Relaxed structures from a DFT study of S at the coincidence interface of Cu(001) with TiN(001)

They can include metastable forms and reference structures, such as a clean host or a free molecule. Learned potentials proposed many of the starting structures, and made any amorphous part.

A periodic cell (Cu104N36STi36), relaxed in r2SCAN with the first 31 atoms held:
177
Lattice="-7.5849 5.0566 0 -5.0566 -7.5849 0 3.7924 -2.5283 23.6599" pbc="T T T"
Ti -2.956 -7.203 19.231
Ti -5.434 -5.484 19.231
N -3.381 -5.057 19.236
Ti -1.305 -4.626 19.229
Ti -8.009 -3.838 19.235
Ti -3.754 -2.96 19.229
N -1.678 -2.529 19.236
Ti 0.374 -2.102 19.231
N 2.525 -1.682 19.234
Ti -2.104 -0.383 19.231
N -0.001 -0.001 19.191
Ti -4.635 1.309 19.235
N -2.529 1.681 19.234
N -0.866 -6.723 19.313
N 0.861 -4.191 19.315
N -5.921 -3.395 19.315
Ti -6.322 -1.265 19.269
N -4.193 -0.863 19.313
Cu -1.182 -6.408 21.412
Cu 1.172 -3.877 21.412
Cu -6.232 -3.709 21.412
Cu -3.877 -1.178 21.412
Cu -6.346 -6.317 21.674
Cu -3.788 -6.297 21.678
Cu -1.272 -1.289 21.678
Cu 1.286 -1.269 21.674
Cu -1.25 -8.886 21.751
Cu -3.756 -3.778 21.751
Cu -1.303 -3.808 21.751
Cu -3.809 1.3 21.751
Cu -6.322 -1.265 21.855
Cu -5.092 -6.314 1.527
Cu -10.139 -3.785 1.522
Cu -7.616 -3.773 1.518
Cu -5.074 -3.79 1.546
Cu -2.554 -3.781 1.539
Cu -7.608 -1.264 1.535
Cu -2.567 -1.26 1.544
Cu -10.127 -1.245 1.542
Cu -5.083 -1.24 1.533
Cu -7.619 1.286 1.544
Cu -5.075 1.274 1.517
Cu -2.552 1.28 1.52
Cu -7.6 3.807 1.525
Cu -6.367 -5.036 3.292
Cu -3.828 -5.047 3.32
Cu -11.409 -2.508 3.308
Cu -8.892 -2.519 3.317
Cu -6.356 -2.508 3.312
Cu -3.836 -2.505 3.325
Cu -1.306 -2.503 3.32
Cu -8.884 0.011 3.32
Cu -6.35 0.024 3.306
Cu -3.824 0.029 3.319
Cu -1.305 0.01 3.303
Cu -6.349 2.549 3.298
Cu -3.83 2.547 3.299
Cu -5.128 -6.294 5.066
Cu -10.164 -3.786 5.107
Cu -7.637 -3.788 5.076
Cu -5.132 -3.783 5.081
Cu -2.581 -3.775 5.083
Cu -10.171 -1.259 5.108
Cu -7.617 -1.239 5.077
Cu -5.106 -1.221 5.1
Cu -2.576 -1.223 5.112
Cu -0.035 -1.241 5.072
Cu -7.616 1.295 5.064
Cu -5.098 1.316 5.088
Cu -2.567 1.307 5.085
Cu -3.929 -5.053 6.846
Cu -8.876 -2.545 6.826
Cu -3.881 -2.528 6.821
Cu -1.267 -2.498 6.833
Cu -8.882 0.038 6.82
Cu -3.891 -7.611 6.86
Cu -8.895 -5.015 6.934
Cu -6.391 -2.531 6.856
Cu -6.38 0.087 6.864
Cu -3.847 0.114 6.863
Cu -1.301 0.085 6.864
Cu -6.365 2.567 6.923
Cu -6.421 -5.024 6.956
Cu -2.582 -6.374 8.411
Cu -2.596 -1.184 8.428
Cu -2.611 -3.78 8.483
Cu -5.154 -1.271 8.504
Cu -7.646 -1.158 8.594
Cu -5.157 -6.291 8.701
Cu -7.63 -3.696 8.685
Cu -0.133 -1.228 8.704
Cu -5.099 1.304 8.677
Cu -5.083 -3.806 8.826
Cu -7.689 1.34 8.755
Cu -2.616 1.362 8.986
Cu -1.789 -2.451 10.241
Cu -3.324 -5.195 10.251
S -10.046 -4.068 10.327
Cu -3.846 -0.731 10.348
Cu -4.02 -7.483 10.446
Cu -6.33 -2.384 10.4
Cu -8.949 -2.007 10.378
Cu -6.316 0.036 10.355
Cu -1.458 -0.084 10.634
Cu 0.499 -2.472 10.945
Cu -5.621 -5.327 10.975
Cu -1.064 -4.662 10.988
Cu -4.02 -3.056 11.037
Cu -7.819 -4.181 11.068
Cu -4.407 1.417 11.074
Ti -5.03 -7.593 13.014
N -2.929 -7.182 13.013
N -5.463 -5.493 13.006
Ti -3.337 -5.124 12.958
N -1.233 -4.658 12.993
Ti -10.097 -4.171 12.981
N -7.991 -3.805 13.039
Ti -5.901 -3.354 13.024
N -3.781 -2.962 13.003
Ti -1.674 -2.5 12.952
N 0.459 -2.125 12.985
Ti -8.358 -1.689 13.019
N -6.305 -1.281 13.029
Ti -4.243 -0.862 12.964
N -2.063 -0.429 12.97
Ti -6.709 0.785 13.037
N -4.605 1.257 13.031
Ti -2.467 1.597 13.046
N -3.352 -5.068 15.023
N -1.67 -2.539 15.015
N -4.199 -0.856 15.049
N 0.016 -0.013 15.034
N -5.042 3.361 15.045
Ti -2.921 -7.177 15.093
Ti -5.448 -5.478 15.084
Ti -1.262 -4.636 15.079
Ti -8 -3.812 15.094
N -5.884 -3.383 15.066
Ti -3.773 -2.96 15.071
Ti 0.442 -2.124 15.076
N -8.408 -1.693 15.062
Ti -6.297 -1.276 15.127
Ti -2.104 -0.452 15.088
N -6.727 0.831 15.066
Ti -4.617 1.262 15.088
N -2.507 1.669 15.054
Ti -2.528 -9.268 17.161
N -2.941 -7.168 17.202
Ti -0.83 -6.745 17.188
N -5.467 -5.481 17.193
Ti -3.36 -5.069 17.163
N -1.256 -4.638 17.195
Ti 0.851 -4.224 17.181
N -7.995 -3.797 17.208
Ti -5.891 -3.366 17.188
N -3.786 -2.956 17.192
Ti -1.686 -2.525 17.157
N 0.422 -2.115 17.191
N -6.314 -1.268 17.242
Ti -4.214 -0.852 17.194
N -2.103 -0.427 17.195
Ti 0.008 -0.01 17.155
N -4.631 1.256 17.205
Ti -2.518 1.672 17.158
Cu -2.525 -7.556 23.385
Cu -0.011 -7.602 23.423
Cu -2.518 -5.081 23.429
Cu -0.039 -5.057 23.423
Cu -7.563 -5.029 23.424
Cu -5.094 -5.034 23.383
Cu -5.044 -2.52 23.423
Cu -2.566 -2.49 23.425
Cu 0.01 -2.538 23.387
Cu 2.48 -2.548 23.42
Cu -5.076 0.033 23.423
Cu -2.558 -0.02 23.385
Cu -0.013 0.007 23.409

A periodic cell (Cu104N36STi36), relaxed in r2SCAN with the first 31 atoms held:
177
Lattice="-7.5849 5.0566 0 -5.0566 -7.5849 0 3.7924 -2.5283 23.6599" pbc="T T T"
Ti -2.956 -7.203 19.231
Ti -5.434 -5.484 19.231
N -3.381 -5.057 19.236
Ti -1.305 -4.626 19.229
Ti -8.009 -3.838 19.235
Ti -3.754 -2.96 19.229
N -1.678 -2.529 19.236
Ti 0.374 -2.102 19.231
N 2.525 -1.682 19.234
Ti -2.104 -0.383 19.231
N -0.001 -0.001 19.191
Ti -4.635 1.309 19.235
N -2.529 1.681 19.234
N -0.866 -6.723 19.313
N 0.861 -4.191 19.315
N -5.921 -3.395 19.315
Ti -6.322 -1.265 19.269
N -4.193 -0.863 19.313
Cu -1.182 -6.408 21.412
Cu 1.172 -3.877 21.412
Cu -6.232 -3.709 21.412
Cu -3.877 -1.178 21.412
Cu -6.346 -6.317 21.674
Cu -3.788 -6.297 21.678
Cu -1.272 -1.289 21.678
Cu 1.286 -1.269 21.674
Cu -1.25 -8.886 21.751
Cu -3.756 -3.778 21.751
Cu -1.303 -3.808 21.751
Cu -3.809 1.3 21.751
Cu -6.322 -1.265 21.855
Cu -5.109 -6.318 1.543
Cu -10.158 -3.786 1.54
Cu -7.633 -3.777 1.539
Cu -7.627 -1.264 1.549
Cu -5.095 1.272 1.534
Cu -2.567 1.277 1.538
Cu -7.619 3.804 1.548
Cu -5.092 -3.79 1.563
Cu -2.571 -3.781 1.561
Cu -2.58 -1.265 1.562
Cu -10.142 -1.246 1.564
Cu -5.101 -1.244 1.551
Cu -7.639 1.286 1.56
Cu -3.86 -5.052 3.344
Cu -6.39 -5.044 3.325
Cu -11.433 -2.513 3.333
Cu -8.914 -2.52 3.343
Cu -6.386 -2.514 3.339
Cu -6.384 0.023 3.328
Cu -3.852 0.03 3.335
Cu -1.331 0.011 3.334
Cu -6.373 2.536 3.326
Cu -3.854 2.541 3.327
Cu -3.861 -2.506 3.351
Cu -1.326 -2.51 3.364
Cu -8.906 0.017 3.356
Cu -5.159 -6.316 5.113
Cu -10.193 -3.794 5.127
Cu -7.662 -3.786 5.122
Cu -5.166 -3.787 5.113
Cu -2.626 -3.776 5.121
Cu -10.205 -1.261 5.134
Cu -7.659 -1.243 5.118
Cu -5.159 -1.222 5.115
Cu -2.615 -1.207 5.133
Cu -0.053 -1.246 5.108
Cu -7.632 1.285 5.142
Cu -5.132 1.291 5.136
Cu -2.606 1.311 5.146
Cu -3.953 -2.487 6.846
Cu -1.342 -2.461 6.841
Cu -3.892 -7.648 6.924
Cu -3.974 -5.079 6.872
Cu -8.906 -4.953 6.948
Cu -8.92 -2.512 6.884
Cu -6.429 -2.525 6.914
Cu -8.946 0.034 6.874
Cu -3.894 0.027 6.916
Cu -1.335 0.073 6.921
Cu -6.441 -5.02 7.024
Cu -6.424 0.004 6.974
Cu -6.415 2.535 6.99
Cu -2.627 -6.385 8.508
Cu -2.796 -3.743 8.473
Cu -2.593 -1.216 8.554
Cu -5.145 -6.353 8.745
Cu -7.921 1.373 8.688
S -4.617 1.369 8.686
Cu -7.699 -3.537 8.775
Cu -5.209 -1.546 8.777
Cu -0.119 -1.231 8.795
Cu -7.7 -1.09 8.766
Cu -5.29 -3.947 9.003
Cu -10.219 -3.912 9.094
Cu -7.475 -5.96 9.443
Cu -6.225 0.5 10.06
Cu -3.304 -5.068 10.323
Cu -1.794 -2.601 10.298
Cu -9.079 -2.109 10.446
Cu -3.861 -0.425 10.391
Cu -3.935 -7.441 10.529
Cu -1.417 -0.258 10.77
Cu -4.143 -2.835 10.924
Cu -6.487 -1.714 10.948
Cu -5.589 -5.442 11.048
Cu -0.916 -4.784 10.962
Cu 0.551 -2.256 10.984
Cu -4.498 1.882 11.024
Cu -7.723 -3.985 11.109
Ti -3.321 -5.097 12.942
Ti -5.004 -7.589 13.015
N -2.916 -7.177 12.991
N -5.45 -5.482 13.02
N -1.212 -4.655 12.97
Ti -10.096 -4.129 13.013
N -7.967 -3.801 13.047
N -3.77 -2.953 12.96
Ti -1.662 -2.518 12.961
N 0.465 -2.118 12.995
Ti -8.39 -1.696 13.02
N -6.292 -1.286 12.988
Ti -4.202 -0.859 12.974
N -2.051 -0.428 12.952
Ti -6.671 0.808 12.97
N -4.589 1.255 12.953
Ti -2.501 1.616 12.996
Ti -5.852 -3.382 13.052
N -5.033 -7.595 15.038
N -3.341 -5.061 15.017
N -10.091 -4.22 15.041
N -1.66 -2.537 15.014
N -4.19 -0.853 15.043
N -6.713 0.835 15.039
N -2.506 1.672 15.036
Ti -2.917 -7.155 15.101
Ti -5.454 -5.483 15.08
Ti -1.232 -4.634 15.068
Ti -7.982 -3.813 15.085
N -5.871 -3.378 15.069
Ti -3.755 -2.962 15.074
Ti 0.443 -2.133 15.062
N -8.398 -1.69 15.065
Ti -6.295 -1.265 15.099
Ti -2.091 -0.437 15.073
Ti -4.613 1.261 15.059
Ti -2.523 -9.27 17.158
Ti -5.046 -7.587 17.158
N -2.937 -7.168 17.2
Ti -0.829 -6.74 17.188
N -5.464 -5.481 17.189
Ti -3.351 -5.068 17.164
N -1.249 -4.636 17.188
Ti 0.858 -4.226 17.183
N -7.992 -3.795 17.203
Ti -5.882 -3.366 17.186
N -3.782 -2.953 17.19
Ti -1.685 -2.528 17.153
N 0.427 -2.114 17.185
N -6.309 -1.268 17.224
Ti -4.208 -0.847 17.184
N -2.099 -0.425 17.187
N -4.629 1.259 17.192
Ti -2.521 1.669 17.16
Cu -2.534 -7.556 23.395
Cu -0.019 -7.602 23.434
Cu -2.53 -5.08 23.439
Cu -0.048 -5.059 23.429
Cu -7.573 -5.03 23.436
Cu -5.102 -5.037 23.392
Cu -5.054 -2.524 23.432
Cu -2.575 -2.491 23.433
Cu 0.002 -2.54 23.399
Cu 2.472 -2.549 23.428
Cu -5.084 0.031 23.432
Cu -2.566 -0.02 23.394
Cu -0.022 0.006 23.42

A slab (Cu104N36STi36), relaxed in r2SCAN with the first 31 atoms held:
177
Lattice="-7.5849 5.0566 0 -5.0566 -7.5849 0 0 0 35.75" pbc="T T F"
Ti -5.434 -5.484 12.796
N -3.381 -5.057 12.801
Ti -8.009 -3.838 12.8
Ti -3.754 -2.96 12.795
Ti -10.541 -2.147 12.797
Ti -6.322 -1.265 12.835
Ti -2.104 -0.383 12.797
N -0.001 -0.001 12.756
Ti -8.89 0.43 12.795
Ti -4.635 1.309 12.8
N -2.529 1.681 12.799
N -9.263 2.527 12.801
Ti -7.211 2.954 12.796
N -5.06 3.374 12.799
N -5.921 -3.395 12.881
N -8.451 -1.667 12.879
N -4.193 -0.863 12.879
N -6.724 0.865 12.881
Cu -6.232 -3.709 14.977
Cu -8.767 -1.352 14.977
Cu -3.877 -1.178 14.977
Cu -6.413 1.179 14.977
Cu -6.346 -6.317 15.24
Cu -1.272 -1.289 15.243
Cu -11.373 -1.241 15.243
Cu -6.299 3.787 15.24
Cu -8.835 -3.83 15.317
Cu -3.756 -3.778 15.316
Cu -8.888 1.248 15.316
Cu -3.809 1.3 15.317
Cu -6.322 -1.265 15.42
N -5.481 -5.482 6.499
N -8.009 -3.794 6.5
N -3.796 -2.953 6.5
N -10.538 -2.11 6.499
N -6.323 -1.267 6.511
N -2.108 -0.425 6.499
N -8.85 0.418 6.5
N -4.637 1.259 6.5
N -7.165 2.947 6.499
Ti -1.691 -2.531 6.65
Ti -10.955 -0.001 6.65
Ti -0.002 -0.002 6.642
Ti -2.531 1.687 6.65
Ti -5.058 3.365 6.65
Ti -5.899 -3.369 6.662
Ti -8.425 -1.69 6.662
Ti -4.22 -0.843 6.662
Ti -6.746 0.836 6.662
N -5.9 -3.37 8.629
N -1.689 -2.53 8.606
N -8.426 -1.689 8.629
N -4.219 -0.844 8.629
N -10.956 -0.003 8.606
N -0.002 -0.002 8.594
N -6.745 0.837 8.629
N -2.53 1.685 8.606
N -5.059 3.367 8.606
Ti -5.479 -5.476 8.656
Ti -8.005 -3.793 8.661
Ti -3.796 -2.949 8.661
Ti -10.532 -2.111 8.656
Ti -6.323 -1.267 8.675
Ti -2.114 -0.422 8.657
Ti -8.85 0.415 8.661
Ti -4.64 1.26 8.661
Ti -7.167 2.943 8.656
Ti -5.904 -3.372 10.73
Ti -1.688 -2.527 10.706
Ti -8.428 -1.687 10.732
Ti -4.217 -0.845 10.732
Ti -10.957 -0.005 10.706
Ti -0.002 -0.002 10.709
Ti -6.742 0.84 10.73
Ti -2.529 1.684 10.708
Ti -5.06 3.369 10.708
N -5.477 -5.479 10.765
N -8.006 -3.792 10.776
N -3.797 -2.95 10.774
N -10.535 -2.112 10.765
N -6.323 -1.266 10.803
N -2.111 -0.421 10.765
N -8.849 0.418 10.774
N -4.64 1.26 10.776
N -7.169 2.947 10.765
Cu -7.555 -5.037 17.001
Cu -5.082 -5.044 16.962
Cu -7.584 -2.554 16.998
Cu -10.101 -2.507 16.962
Cu -5.032 -2.526 16.997
Cu -2.551 -2.5 17.004
Cu -10.095 -0.032 17.002
Cu -7.613 -0.004 16.999
Cu -5.063 0.024 16.998
Cu -2.545 -0.026 16.961
Cu -0.003 -0.001 16.99
Cu -7.564 2.513 16.961
Cu -5.092 2.506 17.001
Cu -6.328 -6.329 18.772
Cu -8.863 -3.797 18.778
Cu -6.312 -3.789 18.784
Cu -3.792 -3.808 18.779
Cu -11.385 -1.264 18.771
Cu -8.848 -1.277 18.788
Cu -6.322 -1.266 18.782
Cu -3.8 -1.254 18.787
Cu -1.261 -1.27 18.771
Cu -8.854 1.274 18.778
Cu -6.334 1.258 18.788
Cu -3.784 1.264 18.775
Cu -6.321 3.796 18.772
Cu -7.586 -5.055 20.567
Cu -5.065 -5.065 20.568
Cu -10.122 -2.528 20.572
Cu -7.587 -2.537 20.571
Cu -5.054 -2.532 20.57
Cu -2.537 -2.529 20.569
Cu -10.113 -0.005 20.572
Cu -7.593 -0.004 20.572
Cu -5.059 0.004 20.573
Cu -2.527 -0.006 20.571
Cu -0.004 -0.001 20.569
Cu -7.585 2.531 20.57
Cu -5.059 2.522 20.57
Cu -6.328 -6.323 22.361
Cu -8.852 -3.794 22.359
Cu -6.323 -3.796 22.358
Cu -3.799 -3.802 22.358
Cu -11.383 -1.263 22.357
Cu -8.852 -1.273 22.359
Cu -6.322 -1.271 22.354
Cu -3.8 -1.266 22.359
Cu -1.268 -1.267 22.355
Cu -8.856 1.263 22.352
Cu -6.325 1.259 22.357
Cu -3.789 1.262 22.356
Cu -6.321 3.792 22.355
Cu -2.539 -2.534 24.141
Cu -7.588 -0.01 24.14
Cu -0.006 0.001 24.142
Cu -7.589 2.525 24.136
Cu -5.055 2.524 24.141
Cu -7.589 -5.058 24.154
Cu -5.062 -5.062 24.155
Cu -10.121 -2.526 24.153
Cu -7.588 -2.532 24.153
Cu -5.06 -2.533 24.153
Cu -10.112 -0.01 24.151
Cu -5.055 -0.001 24.151
Cu -2.539 -0.008 24.153
Cu -6.325 -3.796 25.93
Cu -1.272 -1.271 25.919
Cu -8.852 1.257 25.92
Cu -6.323 1.26 25.919
Cu -6.326 3.791 25.919
Cu -6.328 -6.317 25.957
Cu -8.845 -3.792 25.955
Cu -3.806 -3.802 25.956
Cu -8.833 -1.29 25.957
Cu -6.322 -1.277 25.956
Cu -3.819 -1.29 25.959
Cu -11.402 -1.248 25.957
Cu -3.775 1.281 25.957
Cu -10.158 -2.526 27.664
Cu -2.502 -2.545 27.659
Cu -10.077 -0.013 27.663
Cu -7.576 0.027 27.659
Cu -5.053 0.036 27.664
Cu -2.542 -0.046 27.665
Cu -7.589 2.523 27.659
Cu -5.093 2.536 27.658
Cu -7.602 5.019 27.658
Cu -7.63 -5.11 27.767
Cu -5.014 -5.104 27.771
Cu -7.637 -2.492 27.77
Cu -5.021 -2.485 27.771
S -6.326 -3.799 29.075

A slab (Cu105N36STi36), relaxed in r2SCAN with the first 31 atoms held:
178
Lattice="-7.5849 5.0566 0 -5.0566 -7.5849 0 0 0 35.75" pbc="T T F"
Ti -5.434 -5.484 12.796
N -3.381 -5.057 12.801
Ti -8.009 -3.838 12.8
Ti -3.754 -2.96 12.795
Ti -10.541 -2.147 12.797
Ti -6.322 -1.265 12.835
Ti -2.104 -0.383 12.797
N -0.001 -0.001 12.756
Ti -8.89 0.43 12.795
Ti -4.635 1.309 12.8
N -2.529 1.681 12.799
N -9.263 2.527 12.801
Ti -7.211 2.954 12.796
N -5.06 3.374 12.799
N -5.921 -3.395 12.881
N -8.451 -1.667 12.879
N -4.193 -0.863 12.879
N -6.724 0.865 12.881
Cu -6.232 -3.709 14.977
Cu -8.767 -1.352 14.977
Cu -3.877 -1.178 14.977
Cu -6.413 1.179 14.977
Cu -6.346 -6.317 15.24
Cu -1.272 -1.289 15.243
Cu -11.373 -1.241 15.243
Cu -6.299 3.787 15.24
Cu -8.835 -3.83 15.317
Cu -3.756 -3.778 15.316
Cu -8.888 1.248 15.316
Cu -3.809 1.3 15.317
Cu -6.322 -1.265 15.42
N -5.481 -5.482 6.498
N -8.009 -3.794 6.5
N -3.796 -2.953 6.5
N -10.538 -2.109 6.499
N -6.323 -1.267 6.511
N -2.108 -0.425 6.499
N -8.85 0.419 6.5
N -4.637 1.26 6.501
N -7.165 2.948 6.498
Ti -1.691 -2.531 6.65
Ti -10.955 -0.001 6.649
Ti -0.002 -0.002 6.641
Ti -2.531 1.687 6.65
Ti -5.058 3.366 6.65
Ti -5.899 -3.369 6.662
Ti -8.425 -1.69 6.662
Ti -4.22 -0.843 6.662
Ti -6.746 0.837 6.662
N -5.9 -3.37 8.629
N -1.689 -2.53 8.606
N -8.426 -1.689 8.629
N -4.219 -0.844 8.629
N -10.956 -0.003 8.606
N -0.002 -0.002 8.594
N -6.745 0.837 8.629
N -2.53 1.685 8.606
N -5.059 3.367 8.606
Ti -5.479 -5.475 8.656
Ti -8.005 -3.793 8.661
Ti -3.796 -2.949 8.661
Ti -10.532 -2.111 8.656
Ti -6.323 -1.267 8.675
Ti -2.113 -0.422 8.657
Ti -8.85 0.416 8.661
Ti -4.64 1.261 8.661
Ti -7.167 2.943 8.656
Ti -5.904 -3.372 10.73
Ti -1.688 -2.527 10.706
Ti -8.428 -1.687 10.732
Ti -4.217 -0.845 10.731
Ti -10.957 -0.005 10.707
Ti -0.002 -0.001 10.709
Ti -6.742 0.84 10.73
Ti -2.529 1.685 10.708
Ti -5.06 3.369 10.708
N -5.477 -5.479 10.764
N -8.006 -3.792 10.775
N -3.797 -2.95 10.774
N -10.535 -2.111 10.765
N -6.323 -1.266 10.804
N -2.111 -0.42 10.766
N -8.849 0.418 10.774
N -4.639 1.26 10.776
N -7.169 2.947 10.764
Cu -7.555 -5.035 16.998
Cu -5.081 -5.043 16.961
Cu -7.585 -2.553 17
Cu -10.101 -2.506 16.961
Cu -5.036 -2.527 16.998
Cu -2.552 -2.497 17.001
Cu -10.094 -0.032 17.003
Cu -7.612 -0.004 16.999
Cu -5.063 0.025 17.001
Cu -2.545 -0.024 16.962
Cu -0.003 -0.002 16.99
Cu -7.564 2.513 16.96
Cu -5.091 2.505 17.002
Cu -6.327 -6.326 18.769
Cu -8.863 -3.796 18.777
Cu -6.315 -3.79 18.787
Cu -3.794 -3.806 18.778
Cu -11.386 -1.263 18.769
Cu -8.849 -1.276 18.788
Cu -6.325 -1.264 18.785
Cu -3.8 -1.255 18.786
Cu -1.261 -1.271 18.773
Cu -8.854 1.276 18.777
Cu -6.336 1.26 18.789
Cu -3.782 1.269 18.78
Cu -6.32 3.797 18.771
Cu -7.585 -5.054 20.573
Cu -5.062 -5.066 20.57
Cu -10.124 -2.525 20.569
Cu -7.589 -2.535 20.575
Cu -5.055 -2.532 20.57
Cu -2.537 -2.53 20.57
Cu -10.116 -0.003 20.569
Cu -7.598 -0.001 20.574
Cu -5.058 0.006 20.568
Cu -2.524 -0.004 20.567
Cu -0.005 0 20.568
Cu -7.585 2.534 20.575
Cu -5.062 2.526 20.57
Cu -6.323 -1.263 22.348
Cu -6.327 -6.323 22.363
Cu -8.857 -3.794 22.352
Cu -6.319 -3.794 22.357
Cu -3.798 -3.797 22.363
Cu -11.384 -1.262 22.36
Cu -8.854 -1.266 22.361
Cu -3.798 -1.264 22.351
Cu -1.269 -1.267 22.36
Cu -8.856 1.269 22.353
Cu -6.327 1.26 22.355
Cu -3.79 1.26 22.354
Cu -6.327 3.793 22.361
Cu -7.588 -5.05 24.149
Cu -10.116 -2.531 24.142
Cu -7.578 -2.531 24.138
Cu -5.061 -2.525 24.148
Cu -10.116 0.007 24.145
Cu -7.591 0.004 24.146
Cu -5.061 -0.001 24.148
Cu -2.537 -0.004 24.149
Cu -0.013 -0.004 24.147
Cu -7.589 2.517 24.15
Cu -5.06 2.517 24.136
Cu -5.071 -5.059 24.157
Cu -2.534 -2.526 24.151
Cu -8.858 -3.787 25.92
Cu -11.386 -1.265 25.907
Cu -8.854 -1.264 25.916
Cu -6.315 -1.263 25.95
Cu -3.798 -1.264 25.927
Cu -6.325 3.787 25.915
Cu -6.35 -6.342 25.952
Cu -6.299 -3.777 25.959
Cu -3.8 -3.785 25.953
Cu -1.275 -1.267 25.955
Cu -6.307 1.239 25.951
Cu -8.879 1.28 25.958
Cu -3.795 1.256 25.95
Cu -5.093 -5.082 27.691
Cu -7.593 -5.014 27.662
Cu -10.098 -2.55 27.686
Cu -7.61 -2.518 27.657
Cu -10.111 -0.012 27.685
Cu -7.622 0.002 27.661
Cu -7.551 2.508 27.662
Cu -5.054 2.549 27.656
Cu -7.581 5.018 27.681
Cu -5.099 -2.569 27.768
Cu -2.485 -2.556 27.768
Cu -5.111 0.041 27.768
Cu -2.504 0.053 27.768
S -3.801 -1.261 29.081
Cu -11.383 -1.289 29.253
